Relaxed crystal structures

Ni2NbO5 (I4mm), relaxed in r2SCAN+U:
{"group": "I4mm", "cell": {"a": 3.871, "c": 15.054}, "sites": [["Ni", "4b", 0, 0.5, 0], ["Nb", "2a", 0, 0, 0.1723], ["O", "2a", 0, 0, 0.2856], ["O", "2a", 0, 0, 0.4807], ["O", "2a", 0, 0, 0.9898], ["O", "4b", 0, 0.5, 0.1336]]}

Ni2NbO5 (Cc), relaxed in r2SCAN+U:
{"group": "Cc", "cell": {"a": 10.263, "b": 5.02, "c": 7.03, "beta": 110.13}, "sites": [["Ni", "4a", 0, -0.0032, 0], ["Ni", "4a", 0.1167, 0.5027, 0.2199], ["Nb", "4a", 0.8547, 0.5001, 0.7764], ["O", "4a", 0.999, 0.7899, 0.25], ["O", "4a", 0.9076, 0.3368, 0.0519], ["O", "4a", 0.0802, 0.3499, 0.4497], ["O", "4a", 0.809, 0.8316, 0.8462], ["O", "4a", 0.1866, 0.8331, 0.6614]]}

Ni2NbO5 (Cc), relaxed in r2SCAN+U:
{"group": "Cc", "cell": {"a": 12.777, "b": 4.919, "c": 5.393, "beta": 103.68}, "sites": [["Nb", "4a", 0.26, 0.2549, 0.02], ["Ni", "4a", 0.4555, 0.2476, 0.4377], ["Ni", "4a", 0.0659, 0.2513, 0.574], ["O", "4a", 0.215, 0.5773, 0.1685], ["O", "4a", 0.3055, 0.072, 0.3396], ["O", "4a", 0.4111, 0.5931, 0.5787], ["O", "4a", 0.5108, 0.0542, 0.7554], ["O", "4a", 0.6105, 0.5939, 0.933]]}

Ni2NbO5 (P-1), relaxed in r2SCAN+U:
{"group": "P-1", "cell": {"a": 5.064, "b": 5.214, "c": 7.824, "alpha": 109.25, "beta": 103.73, "gamma": 101.62}, "sites": [["Ni", "1a", 0, 0, 0], ["Ni", "1f", 0.5, 0, 0.5], ["Ni", "2i", 0.0088, 0.2052, 0.4026], ["Nb", "2i", 0.9033, 0.578, 0.1866], ["O", "2i", 0.2198, 0.4283, 0.0619], ["O", "2i", 0.7842, 0.1997, 0.1665], ["O", "2i", 0.1934, 0.9821, 0.2613], ["O", "2i", 0.7511, 0.7979, 0.3671], ["O", "2i", 0.1995, 0.6295, 0.446]]}

Ni2NbO5 (P-1), relaxed in r2SCAN+U:
{"group": "P-1", "cell": {"a": 5.731, "b": 4.976, "c": 7.089, "alpha": 88.77, "beta": 108.61, "gamma": 63.98}, "sites": [["Ni", "1a", 0, 0, 0], ["Ni", "1b", 0, 0, 0.5], ["Ni", "2i", 0.7494, 0.6234, 0.2762], ["Nb", "2i", 0.2794, 0.3569, 0.2343], ["O", "2i", 0.0064, 0.8013, 0.2377], ["O", "2i", 0.8419, 0.4029, 0.0462], ["O", "2i", 0.1734, 0.2607, 0.4475], ["O", "2i", 0.6475, 0.0217, 0.8586], ["O", "2i", 0.3798, 0.6605, 0.653]]}

Ni2NbO5 (P1), relaxed in r2SCAN+U:
{"group": "P1", "cell": {"a": 6.92, "b": 4.918, "c": 5.392, "alpha": 90.24, "beta": 102.7, "gamma": 67.32}, "sites": [["Nb", "1a", 0.52, 0.995, 0.02], ["Nb", "1a", 0.5164, 0.4875, 0.5166], ["Ni", "1a", 0.9102, 0.7997, 0.4298], ["Ni", "1a", 0.9084, 0.3051, 0.9429], ["Ni", "1a", 0.1295, 0.1953, 0.5794], ["Ni", "1a", 0.1305, 0.6921, 0.0659], ["O", "1a", 0.4274, 0.3739, 0.1656], ["O", "1a", 0.4292, 0.2185, 0.6688], ["O", "1a", 0.607, 0.7737, 0.3384], ["O", "1a", 0.6111, 0.6273, 0.8388], ["O", "1a", 0.8185, 0.1797, 0.5711], ["O", "1a", 0.8223, 0.9919, 0.0839], ["O", "1a", 0.0164, 0.5536, 0.7377], ["O", "1a", 0.0231, 0.442, 0.2704], ["O", "1a", 0.2174, 1.0046, 0.9251], ["O", "1a", 0.2208, 0.8153, 0.4383]]}

Ni2NbO5 (Pbcn), relaxed in r2SCAN+U:
{"group": "Pbcn", "cell": {"a": 23.548, "b": 5.734, "c": 5.026}, "sites": [["Ni", "4c", 0, 0.1303, 0.25], ["Ni", "4c", 0, 0.6292, 0.25], ["Ni", "8d", 0.1026, 0.1462, 0.5734], ["Nb", "8d", 0.1957, 0.3205, 0.0676], ["O", "8d", 0.047, 0.1037, 0.8906], ["O", "8d", 0.041, 0.3631, 0.4313], ["O", "8d", 0.1573, 0.3921, 0.7437], ["O", "8d", 0.1477, 0.1187, 0.2304], ["O", "8d", 0.2533, 0.1243, 0.8982]]}

Ni2NbO5 (Pbca), relaxed in r2SCAN+U:
{"group": "Pbca", "cell": {"a": 23.506, "b": 5.785, "c": 4.971}, "sites": [["Ni", "8c", -0.0008, 0.8781, 0.243], ["Ni", "8c", 0.1022, 0.902, 0.5916], ["Nb", "8c", 0.1954, 0.068, 0.0886], ["O", "8c", 0.0445, 0.8603, 0.918], ["O", "8c", 0.0444, 0.1182, 0.4504], ["O", "8c", 0.1575, 0.144, 0.7614], ["O", "8c", 0.1469, 0.8652, 0.2474], ["O", "8c", 0.253, 0.8743, 0.916]]}

Ni2NbO5 (P2), relaxed in r2SCAN+U:
{"group": "P2", "cell": {"a": 24.086, "b": 5.733, "c": 5.033, "beta": 85.29}, "sites": [["Ni", "1a", 0, 0.125, 0], ["Ni", "1a", 0, 0.6255, 0], ["Ni", "2e", 0.1007, 0.1246, 0.3029], ["Ni", "2e", 0.0997, 0.6255, 0.3041], ["Ni", "2e", 0.0999, 0.3744, 0.8042], ["Ni", "2e", 0.1002, 0.8761, 0.8033], ["Ni", "2e", 0.2033, 0.1296, 0.6052], ["Ni", "2e", 0.1975, 0.6211, 0.6086], ["Ni", "1d", 0.5, 0.6699, 0.5], ["Ni", "1c", 0.5, 0.3639, 0], ["Nb", "2e", 0.2946, 0.3254, 0.0798], ["Nb", "2e", 0.3073, 0.6959, 0.5719], ["Nb", "2e", 0.4081, 0.8405, 0.0283], ["Nb", "2e", 0.4064, 0.202, 0.5372], ["O", "2e", 0.0589, 0.1251, 0.6771], ["O", "2e", 0.0586, 0.6255, 0.6779], ["O", "2e", 0.0545, 0.3746, 0.121], ["O", "2e", 0.0546, 0.876, 0.1205], ["O", "2e", 0.1418, 0.1262, 0.9278], ["O", "2e", 0.1408, 0.6251, 0.9307], ["O", "2e", 0.1459, 0.3737, 0.4886], ["O", "2e", 0.1458, 0.8752, 0.4866], ["O", "2e", 0.2561, 0.3991, 0.7718], ["O", "2e", 0.2617, 0.5987, 0.2926], ["O", "2e", 0.25, 0.1291, 0.2589], ["O", "2e", 0.251, 0.8751, 0.7246], ["O", "2e", 0.3559, 0.1353, 0.878], ["O", "2e", 0.3576, 0.8984, 0.3761], ["O", "2e", 0.35, 0.6367, 0.8895], ["O", "2e", 0.3504, 0.3894, 0.3898], ["O", "2e", 0.4451, 0.9084, 0.6905], ["O", "2e", 0.4445, 0.1244, 0.1939], ["O", "2e", 0.4539, 0.6358, 0.1783], ["O", "2e", 0.454, 0.4022, 0.6799]]}

Ni2NbO5 (P2/c), relaxed in r2SCAN+U:
{"group": "P2/c", "cell": {"a": 23.668, "b": 5.725, "c": 5.018, "beta": 93.56}, "sites": [["Ni", "2e", 0, 0.8647, 0.25], ["Ni", "2f", 0.5, 0.6541, 0.25], ["Ni", "4g", 0.1019, 0.1306, 0.4573], ["Ni", "4g", 0.1013, 0.6288, 0.4554], ["Ni", "4g", 0.2039, 0.1471, 0.1627], ["Nb", "4g", 0.297, 0.3197, 0.6963], ["Nb", "4g", 0.4055, 0.818, 0.7267], ["O", "4g", 0.0548, 0.1043, 0.0838], ["O", "4g", 0.0605, 0.3615, 0.6242], ["O", "4g", 0.1486, 0.1032, 0.8294], ["O", "4g", 0.1424, 0.3645, 0.2863], ["O", "4g", 0.2587, 0.3922, 0.0088], ["O", "4g", 0.249, 0.1183, 0.519], ["O", "4g", 0.3545, 0.1239, 0.8828], ["O", "4g", 0.3479, 0.6239, 0.8803], ["O", "4g", 0.4438, 0.8929, 0.0627], ["O", "4g", 0.4532, 0.6162, 0.5759]]}

Ni2NbO5 (P-1), relaxed in HSE06:
{"group": "P-1", "cell": {"a": 5.712, "b": 4.955, "c": 7.1, "alpha": 88.58, "beta": 108.85, "gamma": 64.37}, "sites": [["Ni", "1a", 0, 0, 0], ["Ni", "1b", 0, 0, 0.5], ["Ni", "2i", 0.7458, 0.6238, 0.2752], ["Nb", "2i", 0.2746, 0.3596, 0.2346], ["O", "2i", 0.0071, 0.8027, 0.2349], ["O", "2i", 0.8445, 0.3979, 0.0453], ["O", "2i", 0.1718, 0.264, 0.4468], ["O", "2i", 0.6525, 0.0178, 0.859], ["O", "2i", 0.3831, 0.6626, 0.6543]]}

Ni2NbO5 (Pbcn), relaxed in HSE06:
{"group": "Pbcn", "cell": {"a": 23.57, "b": 5.714, "c": 5.008}, "sites": [["Ni", "4c", 0, 0.13, 0.25], ["Ni", "4c", 0, 0.6298, 0.25], ["Ni", "8d", 0.1025, 0.1463, 0.5723], ["Nb", "8d", 0.1959, 0.321, 0.0686], ["O", "8d", 0.0465, 0.1029, 0.889], ["O", "8d", 0.0402, 0.3624, 0.4325], ["O", "8d", 0.158, 0.3922, 0.745], ["O", "8d", 0.1478, 0.1202, 0.2277], ["O", "8d", 0.2534, 0.1253, 0.899]]}
